Relaxed structures from a DFT study of these cases:
- bis(ethylcyclopentadienyl)ruthenium adsorbed on a full inhibitor layer of trichloro(propyl)silane (bound by Si(nPr)Cl3 + H* → SiC3H7Cl2* + HCl; 2.6 per nm²) on amorphous Si3N4 with 4.3 NH2 and 4.3 NH per nm²
- the reaction N-H* + Ru(EtCp)2 → N-Ru(EtCp)* + EtCpH (Ru(EtCp)2 = bis(ethylcyclopentadienyl)ruthenium) at a full inhibitor layer of trichloro(propyl)silane (bound by Si(nPr)Cl3 + H* → SiC3H7Cl2* + HCl; 2.6 per nm²) on amorphous Si3N4 with 4.3 NH2 and 4.3 NH per nm²
- the reaction N-[C3H7Cl2Si]* + Ru(EtCp)2 → N-Ru(EtCp)* + [C3H7Cl2Si]EtCp (Ru(EtCp)2 = bis(ethylcyclopentadienyl)ruthenium) at a full inhibitor layer of trichloro(propyl)silane (bound by Si(nPr)Cl3 + H* → SiC3H7Cl2* + HCl; 2.6 per nm²) on amorphous Si3N4 with 4.3 NH2 and 4.3 NH per nm²
- bis(ethylcyclopentadienyl)ruthenium adsorbed on a full inhibitor layer of trichloro(propyl)silane (bound by Si(nPr)Cl3 + H* → SiC3H7Cl2* + HCl; 2.6 per nm²), less one molecule per cell, on amorphous Si3N4 with 4.3 NH2 and 4.3 NH per nm²
- the reaction N-H* + Ru(EtCp)2 → N-Ru(EtCp)* + EtCpH (Ru(EtCp)2 = bis(ethylcyclopentadienyl)ruthenium) at a full inhibitor layer of trichloro(propyl)silane (bound by Si(nPr)Cl3 + H* → SiC3H7Cl2* + HCl; 2.6 per nm²), less one molecule per cell, on amorphous Si3N4 with 4.3 NH2 and 4.3 NH per nm²
- the reaction N-[C3H7Cl2Si]* + Ru(EtCp)2 → N-Ru(EtCp)* + [C3H7Cl2Si]EtCp (Ru(EtCp)2 = bis(ethylcyclopentadienyl)ruthenium) at a full inhibitor layer of trichloro(propyl)silane (bound by Si(nPr)Cl3 + H* → SiC3H7Cl2* + HCl; 2.6 per nm²), less one molecule per cell, on amorphous Si3N4 with 4.3 NH2 and 4.3 NH per nm²

They can include metastable forms and reference structures, such as a clean host or a free molecule. Learned potentials proposed many of the starting structures, and made any amorphous part.

A slab (C23Cl6H64N46RuSi34), relaxed in r2SCAN+rVV10 with the first 39 atoms held:
174
Lattice="10.7284 0 0 0.5929 10.8538 0 0 0 30" pbc="T T F"
H 2.188 4.547 6
H 5.754 2.33 6.18
H 10.494 4.261 6.169
H 3.997 7.335 6.398
H 6.981 8.052 6.418
H 3.483 2.948 6.589
H 6.258 10.457 6.727
H 5.228 4.859 6.786
Si 1.007 4.577 6.898
H 1.956 8.568 7.009
H 10.335 1.802 7.178
N 3.734 6.919 7.282
Si 5.192 1.868 7.478
N 3.711 2.662 7.536
N 8.811 6.255 7.483
H 2.967 10.382 7.474
N 5.474 0.144 7.553
H 8.732 0.884 7.606
H 11.187 8.916 7.608
N 0.959 6.191 7.706
Si 7.428 7.49 7.714
N 8.138 0.096 7.828
Si 4.791 5.75 7.882
Si 2.231 7.385 7.867
N 10.335 8.554 8.019
N 1.193 3.546 8.275
Si 10.277 6.88 8.401
N 3.258 10.443 8.433
Si 10.619 2.415 8.501
N 6.178 6.616 8.522
Si 6.697 0.455 8.707
N 6.376 2.136 8.839
Si 2.889 3.427 8.774
Si 9.291 9.658 8.783
Si 8.696 4.95 8.914
N 7.897 8.588 8.904
N 9.094 3.269 8.985
N 3.942 4.813 9.137
N 2.371 7.853 9.543
Si 2.271 0.799 9.616
N 0.549 1.148 9.559
Si 3.486 9.259 9.63
Si 7.49 3.034 9.842
N 9.79 5.969 9.794
N 7.273 4.744 9.889
N 3.089 2.266 9.999
N 4.983 8.63 10
Si 6.639 8.919 10.043
Si 6.427 6.203 10.218
N 7.104 10.533 10.34
N 9.646 10.539 10.301
Si 3.923 5.09 10.825
N 3.426 10.559 10.808
Si 10.528 0.279 10.882
Si 1.968 7.056 11.09
N 7.034 7.597 11.12
N 5.008 6.287 11.222
N 2.297 5.34 11.272
N 7.763 2.48 11.473
Si 10.018 5.744 11.459
N 0.975 9.675 11.55
Si 8.431 10.342 11.493
Si 3.654 2.456 11.629
N 4.644 3.802 11.645
Si 4.703 7.937 11.615
N 11.112 7.05 11.749
N 10.518 4.117 11.829
N 3.029 7.999 12.117
N 4.743 1.267 12.215
N 10.476 1.348 12.268
Si 9.431 2.775 12.285
N 8.981 8.872 12.343
Si 4.38 10.711 12.262
Si 1.458 4.269 12.408
Si 10.645 8.58 12.36
Si 6.444 1.755 12.546
N 8.696 6.027 12.529
N 2.221 2.701 12.577
H 4.958 4.082 12.57
Si 7.928 7.532 12.565
N 5.249 9.274 12.585
Si 2.158 9.382 12.777
N 7.377 0.367 12.871
Si 1.262 1.414 13.233
H 8.659 5.402 13.328
N 2.926 10.835 13.305
H 5.758 9.166 13.45
N 0.886 8.778 13.833
H 8.012 10.747 13.759
N 9.024 3.201 13.91
N 6.246 2.717 13.979
N 1.573 4.991 13.958
H 6.995 3.408 14.076
H 1.287 5.952 14.08
N 7.189 7.79 14.134
H 9.835 3.581 14.387
H 8.672 2.452 14.496
Cl 4.576 6.185 14.54
H 7.721 8.53 14.591
N 0.804 1.884 14.823
H 1.332 4.433 14.766
H 10.73 1.414 15.224
H 3.591 3.312 15.34
Si 6.325 6.916 15.318
Cl 5.159 0.155 15.369
H 1.557 1.87 15.499
Si 5.682 2.167 15.491
Si 0.55 8.837 15.459
Cl 7.388 5.259 15.934
Cl 9.877 10.338 15.886
Cl 10.26 7.125 16.016
C 4.207 3.029 16.205
H 2.587 9.928 16.187
H 2.655 8.189 16.4
H 4.543 3.976 16.644
H 5.189 8.646 16.616
C 2.015 9.068 16.561
H 3.06 1.288 16.781
Cl 7.263 2.112 16.845
C 5.932 7.877 16.849
H 7.61 9.232 16.889
C 3.382 2.236 17.228
H 10.413 4.641 17.347
H 2.479 2.808 17.458
H 5.431 7.163 17.517
C 7.147 8.492 17.546
H 1.833 6.236 17.704
H 7.904 7.718 17.707
C 1.684 9.226 18.048
C 0.451 4.519 18.1
H 1.128 10.158 18.197
H 10.457 1.666 18.253
C 1.588 5.364 18.291
H 4.985 1.286 18.352
H 1.018 8.416 18.364
C 4.126 1.937 18.522
H 3.629 10.004 18.605
H 8.049 4.727 18.726
H 6.05 9.948 18.711
H 3.456 8.266 18.847
C 2.932 9.223 18.92
C 6.792 9.162 18.866
H 9.251 2.672 19.013
H 4.494 2.858 18.979
C 10.275 2.306 19.129
C 0.494 3.465 19.069
H 3.469 1.449 19.244
H 6.967 5.992 19.297
H 7.671 9.617 19.327
H 6.459 4.303 19.366
C 2.338 4.845 19.39
C 7.311 4.973 19.491
H 8.951 7.321 19.567
H 6.371 8.444 19.576
H 3.251 5.261 19.79
C 1.663 3.68 19.872
H 2.691 9.39 19.972
Ru 0.355 5.395 20.101
H 9.656 0.663 20.396
C 10.392 1.469 20.395
C 9.502 6.876 20.38
H 0.653 1.015 20.478
H 0.506 8.275 20.621
H 1.984 3.065 20.699
C 7.914 4.85 20.884
C 10.717 7.381 20.935
H 8.153 3.803 21.096
C 9.146 5.677 21.08
H 10.229 2.083 21.284
H 7.169 5.147 21.633
C 0.396 6.499 21.98
C 10.159 5.451 22.067
H 1.281 6.603 22.591
H 10.182 4.622 22.759

A slab (C23Cl6H64N46RuSi34), relaxed in r2SCAN+rVV10 with the first 39 atoms held:
174
Lattice="10.7284 0 0 0.5929 10.8538 0 0 0 30" pbc="T T F"
H 2.188 4.547 6
H 5.754 2.33 6.18
H 10.494 4.261 6.169
H 3.997 7.335 6.398
H 6.981 8.052 6.418
H 3.483 2.948 6.589
H 6.258 10.457 6.727
H 5.228 4.859 6.786
Si 1.007 4.577 6.898
H 1.956 8.568 7.009
H 10.335 1.802 7.178
N 3.734 6.919 7.282
Si 5.192 1.868 7.478
N 3.711 2.662 7.536
N 8.811 6.255 7.483
H 2.967 10.382 7.474
N 5.474 0.144 7.553
H 8.732 0.884 7.606
H 11.187 8.916 7.608
N 0.959 6.191 7.706
Si 7.428 7.49 7.714
N 8.138 0.096 7.828
Si 4.791 5.75 7.882
Si 2.231 7.385 7.867
N 10.335 8.554 8.019
N 1.193 3.546 8.275
Si 10.277 6.88 8.401
N 3.258 10.443 8.433
Si 10.619 2.415 8.501
N 6.178 6.616 8.522
Si 6.697 0.455 8.707
N 6.376 2.136 8.839
Si 2.889 3.427 8.774
Si 9.291 9.658 8.783
Si 8.696 4.95 8.914
N 7.897 8.588 8.904
N 9.094 3.269 8.985
N 3.942 4.813 9.137
N 2.371 7.853 9.543
Si 2.272 0.798 9.615
N 0.551 1.148 9.559
Si 3.488 9.258 9.63
Si 7.49 3.033 9.844
N 9.788 5.97 9.795
N 7.274 4.745 9.891
N 3.09 2.266 9.997
N 4.984 8.629 10.001
Si 6.639 8.921 10.044
Si 6.426 6.204 10.221
N 7.104 10.535 10.34
N 9.646 10.547 10.298
Si 3.922 5.091 10.824
N 3.43 10.558 10.805
Si 10.529 0.28 10.881
Si 1.969 7.055 11.086
N 7.027 7.602 11.132
N 5.007 6.286 11.222
N 2.293 5.338 11.261
N 7.76 2.478 11.476
Si 10.015 5.747 11.461
N 0.976 9.675 11.548
Si 8.432 10.347 11.491
Si 3.65 2.456 11.627
N 4.638 3.802 11.645
Si 4.709 7.937 11.619
N 0.385 7.049 11.746
N 10.509 4.118 11.836
N 3.031 7.998 12.112
N 4.739 1.268 12.212
N 10.471 1.347 12.27
Si 9.425 2.773 12.29
N 8.991 8.878 12.327
Si 4.378 10.71 12.261
Si 1.456 4.27 12.399
Si 10.651 8.579 12.356
Si 6.437 1.753 12.549
N 8.697 6.036 12.534
N 2.214 2.7 12.572
H 4.962 4.081 12.567
Si 7.936 7.546 12.57
N 5.247 9.277 12.591
Si 2.16 9.378 12.774
N 7.362 0.361 12.874
Si 1.26 1.409 13.227
H 8.663 5.418 13.339
N 2.921 10.834 13.297
H 5.783 9.183 13.441
N 0.892 8.765 13.831
H 8.015 10.751 13.767
N 9.019 3.182 13.922
N 1.585 5.003 13.94
N 6.233 2.715 13.977
H 6.996 3.387 14.097
H 1.307 5.969 14.052
N 7.249 7.843 14.157
H 9.819 3.575 14.406
H 8.673 2.424 14.5
Cl 4.592 6.395 14.547
H 7.832 8.556 14.593
H 1.328 4.457 14.75
N 0.822 1.86 14.834
H 10.748 1.379 15.224
H 3.434 3.343 15.178
Cl 4.894 0.277 15.403
Si 6.377 7.003 15.359
H 1.594 1.773 15.487
Si 5.542 2.247 15.463
Si 0.576 8.811 15.464
Cl 9.842 10.277 15.844
Cl 7.369 5.29 15.943
C 4.139 3.299 16.02
H 4.549 4.312 16.082
Cl 10.361 7.064 16.056
H 2.806 8.403 16.261
H 2.431 10.114 16.287
H 5.404 8.816 16.646
C 2.032 9.126 16.555
Cl 7.004 2.167 16.935
H 1.553 3.993 16.887
C 6.027 7.954 16.904
H 7.942 8.947 17.062
H 2.974 1.973 17.286
C 3.421 2.974 17.329
H 5.393 7.297 17.514
H 0.269 1.699 17.641
C 2.349 4.018 17.636
H 2.779 5.023 17.621
C 7.253 8.399 17.707
H 4.149 2.936 18.147
H 7.8 7.517 18.054
C 1.754 9.041 18.059
H 10.148 5.206 18.305
H 1.407 8.033 18.308
H 0.939 9.721 18.322
H 8.638 0.737 18.525
H 1.878 3.858 18.607
H 6.384 10.195 18.554
H 3.368 10.372 18.632
C 10.755 1.454 18.665
H 3.787 8.663 18.718
H 7.679 4.263 18.782
C 6.884 9.283 18.892
C 2.984 9.382 18.891
C 9.501 0.954 19.133
C 9.761 4.905 19.267
C 8.448 4.409 19.524
H 7.776 9.574 19.452
H 6.209 8.766 19.579
C 0.9 1.569 19.79
H 1.925 1.905 19.762
H 5.784 3.387 19.943
H 2.752 9.385 19.958
Ru 9.907 2.878 20.076
H 6.712 1.948 20.352
C 9.604 0.771 20.545
C 10.468 4.941 20.507
H 0.754 5.28 20.649
C 6.181 2.803 20.776
C 8.332 4.128 20.924
C 0.192 1.152 20.962
H 8.827 0.397 21.196
H 5.334 2.435 21.357
C 9.588 4.465 21.527
C 7.112 3.642 21.643
H 2.748 1.789 22.008
H 6.561 4.509 22.03
C 0.735 1.053 22.352
H 1.58 3.043 22.431
H 1.073 0.023 22.527
H 7.428 3.067 22.518
C 1.883 2.013 22.635
H 9.817 4.383 22.579
H 10.647 1.227 23.059
H 2.203 1.944 23.675

A slab (C23Cl6H64N46RuSi34), relaxed in r2SCAN+rVV10 with the first 39 atoms held:
174
Lattice="10.7284 0 0 0.5929 10.8538 0 0 0 30" pbc="T T F"
H 2.188 4.547 6
H 5.754 2.33 6.18
H 10.494 4.261 6.169
H 3.997 7.335 6.398
H 6.981 8.052 6.418
H 3.483 2.948 6.589
H 6.258 10.457 6.727
H 5.228 4.859 6.786
Si 1.007 4.577 6.898
H 1.956 8.568 7.009
H 10.335 1.802 7.178
N 3.734 6.919 7.282
Si 5.192 1.868 7.478
N 3.711 2.662 7.536
N 8.811 6.255 7.483
H 2.967 10.382 7.474
N 5.474 0.144 7.553
H 8.732 0.884 7.606
H 11.187 8.916 7.608
N 0.959 6.191 7.706
Si 7.428 7.49 7.714
N 8.138 0.096 7.828
Si 4.791 5.75 7.882
Si 2.231 7.385 7.867
N 10.335 8.554 8.019
N 1.193 3.546 8.275
Si 10.277 6.88 8.401
N 3.258 10.443 8.433
Si 10.619 2.415 8.501
N 6.178 6.616 8.522
Si 6.697 0.455 8.707
N 6.376 2.136 8.839
Si 2.889 3.427 8.774
Si 9.291 9.658 8.783
Si 8.696 4.95 8.914
N 7.897 8.588 8.904
N 9.094 3.269 8.985
N 3.942 4.813 9.137
N 2.371 7.853 9.543
Si 2.269 0.798 9.616
N 0.548 1.147 9.56
Si 3.487 9.258 9.629
Si 7.49 3.034 9.842
N 9.789 5.97 9.794
N 7.273 4.744 9.889
N 3.088 2.265 9.998
N 4.983 8.628 10.001
Si 6.639 8.919 10.043
Si 6.427 6.204 10.219
N 7.105 10.533 10.341
N 9.646 10.537 10.302
Si 3.924 5.09 10.825
N 3.426 10.557 10.808
Si 10.527 0.278 10.884
Si 1.968 7.056 11.089
N 7.035 7.598 11.122
N 5.009 6.286 11.224
N 2.297 5.34 11.27
N 7.763 2.48 11.472
Si 10.019 5.743 11.459
Si 8.431 10.339 11.495
Si 3.653 2.455 11.626
N 4.643 3.801 11.643
Si 4.703 7.936 11.617
N 0.973 9.674 11.554
N 10.518 4.117 11.83
N 0.384 7.048 11.75
N 3.029 7.997 12.117
N 4.743 1.266 12.207
N 10.473 1.347 12.272
Si 9.429 2.775 12.286
N 8.984 8.871 12.344
Si 4.379 10.71 12.261
Si 1.46 4.268 12.405
Si 10.647 8.577 12.363
Si 6.441 1.755 12.541
N 8.697 6.025 12.529
N 2.221 2.699 12.576
H 4.958 4.079 12.569
Si 7.931 7.531 12.565
N 5.246 9.273 12.588
Si 2.159 9.38 12.778
N 7.364 0.361 12.871
Si 1.263 1.413 13.235
H 8.663 5.401 13.329
N 2.925 10.835 13.304
H 5.779 9.175 13.439
N 0.89 8.77 13.835
H 8.049 10.773 13.772
N 9.022 3.206 13.911
N 6.238 2.727 13.966
N 1.58 4.989 13.955
H 6.983 3.421 14.064
H 1.293 5.95 14.079
N 7.201 7.794 14.138
H 9.841 3.572 14.387
H 8.659 2.463 14.497
Cl 4.581 6.212 14.553
H 7.74 8.534 14.587
N 0.812 1.887 14.828
H 1.339 4.429 14.762
H 10.747 1.409 15.238
Cl 5.055 0.206 15.348
H 3.576 3.346 15.346
Si 6.33 6.945 15.332
H 1.573 1.879 15.497
Si 5.655 2.191 15.475
Si 0.555 8.814 15.463
Cl 9.888 10.322 15.892
Cl 7.371 5.28 15.984
Cl 10.256 7.103 16.008
C 4.22 3.1 16.203
H 2.533 9.96 16.231
H 2.698 8.22 16.381
H 4.579 4.063 16.58
H 5.133 8.645 16.603
C 2.011 9.056 16.576
Cl 7.247 2.082 16.815
C 5.94 7.944 16.84
H 7.455 9.471 16.765
H 3.11 1.385 16.924
H 10.586 4.248 16.96
C 3.426 2.369 17.293
H 2.518 2.941 17.488
C 7.128 8.689 17.453
H 5.521 7.232 17.563
H 7.979 8.014 17.568
H 1.666 6.129 17.66
C 0.446 4.262 17.867
H 0.086 1.348 18.044
C 1.681 9.147 18.068
C 1.403 5.258 18.24
H 0.961 9.955 18.231
H 1.183 8.227 18.392
H 5.044 1.526 18.489
H 9.353 2.197 18.477
C 4.186 2.191 18.599
H 7.972 6.022 18.6
H 3.421 10.312 18.633
H 5.947 10.014 18.692
C 10.366 1.981 18.823
H 3.636 8.572 18.813
C 6.788 9.324 18.794
C 0.413 3.258 18.891
C 2.916 9.386 18.925
H 4.557 3.154 18.96
H 7.637 9.885 19.19
H 9.717 7.967 19.292
H 3.535 1.779 19.372
C 1.951 4.888 19.505
C 8.547 6.069 19.513
H 6.515 8.564 19.53
H 7.478 3.473 19.633
Ru 10.526 5.192 19.715
C 1.34 3.661 19.907
C 9.475 7.092 19.877
H 9.681 0.326 20.041
H 2.658 9.462 19.983
C 10.317 1.208 20.133
H 2.699 5.435 20.059
H 0.584 0.871 20.432
H 5.741 5.067 20.471
C 7.58 3.924 20.626
C 8.512 5.09 20.556
H 1.549 3.123 20.819
H 9.92 1.833 20.936
C 6.201 4.34 21.144
H 5.533 3.481 21.223
C 10.022 6.753 21.153
H 8.003 3.157 21.279
C 9.429 5.521 21.569
H 10.752 7.326 21.703
H 6.281 4.805 22.129
H 9.63 5 22.494

A slab (C9Cl6H46N46Si34), relaxed in r2SCAN+rVV10 with the first 39 atoms held:
141
Lattice="10.7284 0 0 0.5929 10.8538 0 0 0 27.5" pbc="T T F"
H 2.188 4.547 6
H 5.754 2.33 6.18
H 10.494 4.261 6.169
H 3.997 7.335 6.398
H 6.981 8.052 6.417
H 3.483 2.948 6.589
H 6.258 10.457 6.727
H 5.228 4.859 6.786
Si 1.007 4.577 6.898
H 1.956 8.568 7.009
H 10.335 1.802 7.178
N 3.734 6.919 7.282
Si 5.192 1.868 7.478
N 3.711 2.662 7.536
N 8.811 6.255 7.483
H 2.967 10.382 7.474
N 5.474 0.144 7.553
H 8.732 0.884 7.605
H 11.187 8.916 7.608
N 0.959 6.191 7.706
Si 7.428 7.49 7.714
N 8.138 0.096 7.828
Si 4.791 5.75 7.882
Si 2.231 7.385 7.867
N 10.335 8.554 8.019
N 1.193 3.546 8.275
Si 10.277 6.88 8.401
N 3.258 10.443 8.433
Si 10.619 2.415 8.501
N 6.178 6.616 8.522
Si 6.697 0.455 8.707
N 6.376 2.136 8.839
Si 2.889 3.427 8.774
Si 9.291 9.658 8.783
Si 8.696 4.95 8.914
N 7.897 8.588 8.904
N 9.094 3.269 8.985
N 3.942 4.813 9.137
N 2.371 7.853 9.543
Si 2.271 0.798 9.616
N 0.549 1.149 9.561
Si 3.488 9.258 9.63
Si 7.489 3.034 9.844
N 9.789 5.97 9.794
N 7.274 4.745 9.889
N 3.09 2.265 9.997
N 4.984 8.628 10
Si 6.638 8.921 10.043
Si 6.427 6.205 10.219
N 7.104 10.535 10.342
N 9.646 10.54 10.3
Si 3.925 5.089 10.824
N 3.428 10.558 10.808
Si 10.526 0.278 10.883
Si 1.972 7.054 11.087
N 7.027 7.603 11.13
N 5.008 6.286 11.22
N 2.298 5.338 11.268
N 7.759 2.484 11.477
Si 10.02 5.744 11.458
Si 8.43 10.337 11.494
Si 3.652 2.455 11.626
N 4.643 3.8 11.644
Si 4.71 7.937 11.619
N 0.975 9.675 11.552
N 0.388 7.046 11.745
N 10.515 4.117 11.83
N 3.032 7.998 12.112
N 4.74 1.267 12.212
N 10.466 1.346 12.271
Si 9.426 2.776 12.287
N 8.993 8.871 12.333
Si 4.377 10.711 12.264
Si 1.458 4.268 12.402
Si 10.653 8.574 12.359
Si 6.437 1.752 12.55
N 8.7 6.03 12.53
N 2.216 2.698 12.57
H 4.964 4.08 12.567
Si 7.937 7.538 12.567
N 5.237 9.274 12.598
Si 2.161 9.378 12.774
N 7.34 0.342 12.87
Si 1.259 1.413 13.229
H 8.659 5.404 13.328
N 2.92 10.836 13.301
H 5.825 9.197 13.414
N 0.894 8.76 13.833
H 8.143 10.825 13.783
N 9.021 3.204 13.913
N 6.244 2.718 13.98
N 1.579 4.991 13.951
H 6.993 3.409 14.077
H 1.309 5.958 14.071
N 7.226 7.816 14.143
H 9.828 3.594 14.389
H 8.666 2.464 14.508
Cl 4.618 6.236 14.515
H 7.76 8.567 14.58
N 0.813 1.884 14.823
H 1.313 4.436 14.753
H 10.737 1.422 15.228
H 3.589 3.412 15.248
Si 6.351 6.964 15.334
Cl 4.987 0.251 15.398
H 1.576 1.849 15.488
Si 5.629 2.222 15.493
Si 0.585 8.878 15.464
Cl 9.835 10.333 15.806
Cl 7.403 5.317 15.999
H 2.625 10.06 16.005
C 4.201 3.207 16.138
Cl 10.42 7.147 16.166
H 4.587 4.183 16.447
H 2.686 8.372 16.481
H 5.204 8.732 16.541
C 2.055 9.271 16.512
C 5.923 7.96 16.831
Cl 7.188 2.113 16.862
H 7.665 9.234 16.866
H 3.011 1.6 16.968
C 3.344 2.604 17.257
H 2.439 3.213 17.36
H 5.383 7.28 17.503
C 7.121 8.583 17.554
H 7.822 7.795 17.846
C 1.753 9.656 17.963
H 1.195 10.598 17.978
H 1.095 8.907 18.417
H 3.693 10.539 18.36
H 6.062 10.225 18.481
H 4.896 1.835 18.573
C 4.049 2.523 18.604
H 3.569 8.849 18.828
C 6.716 9.4 18.773
C 3.021 9.793 18.793
H 4.436 3.502 18.899
H 7.591 9.826 19.267
H 3.367 2.181 19.383
H 6.178 8.788 19.501
H 2.801 10.093 19.82

A slab (C9Cl6H46N46Si34), relaxed in r2SCAN+rVV10 with the first 39 atoms held:
141
Lattice="10.7284 0 0 0.5929 10.8538 0 0 0 27.5" pbc="T T F"
H 2.188 4.547 6
H 5.754 2.33 6.18
H 10.494 4.261 6.169
H 3.997 7.335 6.398
H 6.981 8.052 6.417
H 3.483 2.948 6.589
H 6.258 10.457 6.727
H 5.228 4.859 6.786
Si 1.007 4.577 6.898
H 1.956 8.568 7.009
H 10.335 1.802 7.178
N 3.734 6.919 7.282
Si 5.192 1.868 7.478
N 3.711 2.662 7.536
N 8.811 6.255 7.483
H 2.967 10.382 7.474
N 5.474 0.144 7.553
H 8.732 0.884 7.605
H 11.187 8.916 7.608
N 0.959 6.191 7.706
Si 7.428 7.49 7.714
N 8.138 0.096 7.828
Si 4.791 5.75 7.882
Si 2.231 7.385 7.867
N 10.335 8.554 8.019
N 1.193 3.546 8.275
Si 10.277 6.88 8.401
N 3.258 10.443 8.433
Si 10.619 2.415 8.501
N 6.178 6.616 8.522
Si 6.697 0.455 8.707
N 6.376 2.136 8.839
Si 2.889 3.427 8.774
Si 9.291 9.658 8.783
Si 8.696 4.95 8.914
N 7.897 8.588 8.904
N 9.094 3.269 8.985
N 3.942 4.813 9.137
N 2.371 7.853 9.543
Si 2.271 0.798 9.616
N 0.55 1.148 9.559
Si 3.487 9.259 9.63
Si 7.49 3.034 9.843
N 9.788 5.969 9.794
N 7.274 4.745 9.89
N 3.089 2.265 9.997
N 4.984 8.631 10.001
Si 6.639 8.921 10.044
Si 6.427 6.204 10.22
N 7.103 10.535 10.34
N 9.645 10.544 10.299
Si 3.924 5.089 10.824
N 3.426 10.558 10.808
Si 10.527 0.28 10.882
Si 1.97 7.055 11.088
N 7.028 7.602 11.129
N 5.008 6.286 11.22
N 2.297 5.339 11.268
N 7.76 2.48 11.474
Si 10.019 5.746 11.459
Si 8.43 10.347 11.494
Si 3.652 2.455 11.626
N 4.642 3.801 11.644
Si 4.709 7.937 11.618
N 0.974 9.676 11.551
N 0.385 7.05 11.744
N 10.515 4.119 11.834
N 3.032 7.999 12.112
N 4.741 1.267 12.213
N 10.471 1.349 12.269
Si 9.427 2.776 12.288
N 8.988 8.877 12.336
Si 4.379 10.711 12.264
Si 1.459 4.269 12.404
Si 10.649 8.578 12.36
N 8.699 6.032 12.531
Si 6.437 1.758 12.55
N 2.217 2.699 12.571
H 4.957 4.081 12.569
Si 7.935 7.539 12.569
N 5.246 9.275 12.593
Si 2.16 9.379 12.774
N 7.364 0.365 12.875
Si 1.259 1.412 13.229
H 8.665 5.411 13.334
N 2.921 10.835 13.302
H 5.789 9.181 13.439
N 0.894 8.762 13.832
H 8.023 10.756 13.767
N 9.016 3.201 13.913
N 6.236 2.729 13.978
N 1.588 4.993 13.953
H 6.993 3.412 14.077
H 1.319 5.961 14.068
N 7.226 7.816 14.149
H 9.821 3.587 14.395
H 8.661 2.453 14.499
Cl 4.617 6.244 14.528
H 7.786 8.544 14.594
N 0.809 1.882 14.823
H 1.311 4.444 14.755
H 10.738 1.41 15.226
H 3.592 3.424 15.264
Si 6.354 6.965 15.344
Cl 4.995 0.25 15.395
H 1.57 1.856 15.49
Si 5.632 2.226 15.492
Si 0.595 8.862 15.466
Cl 9.853 10.313 15.831
Cl 7.404 5.315 16.006
H 2.634 10.041 16.006
C 4.204 3.205 16.151
Cl 10.429 7.124 16.153
H 4.595 4.175 16.475
H 2.71 8.346 16.46
C 2.073 9.241 16.507
H 5.195 8.715 16.575
C 5.941 7.962 16.846
H 7.634 9.296 16.82
Cl 7.196 2.111 16.856
H 2.997 1.595 16.953
C 3.345 2.589 17.261
H 2.448 3.208 17.383
H 5.441 7.272 17.538
C 7.146 8.62 17.525
H 7.888 7.857 17.779
C 1.778 9.608 17.964
H 1.204 10.539 17.991
H 3.707 10.517 18.347
H 1.137 8.844 18.416
H 6.062 10.208 18.518
H 4.89 1.767 18.553
C 4.055 2.467 18.603
H 3.61 8.824 18.819
C 6.767 9.412 18.768
C 3.05 9.762 18.786
H 4.457 3.433 18.92
H 7.647 9.875 19.219
H 3.369 2.116 19.377
H 6.297 8.772 19.519
H 2.833 10.061 19.813
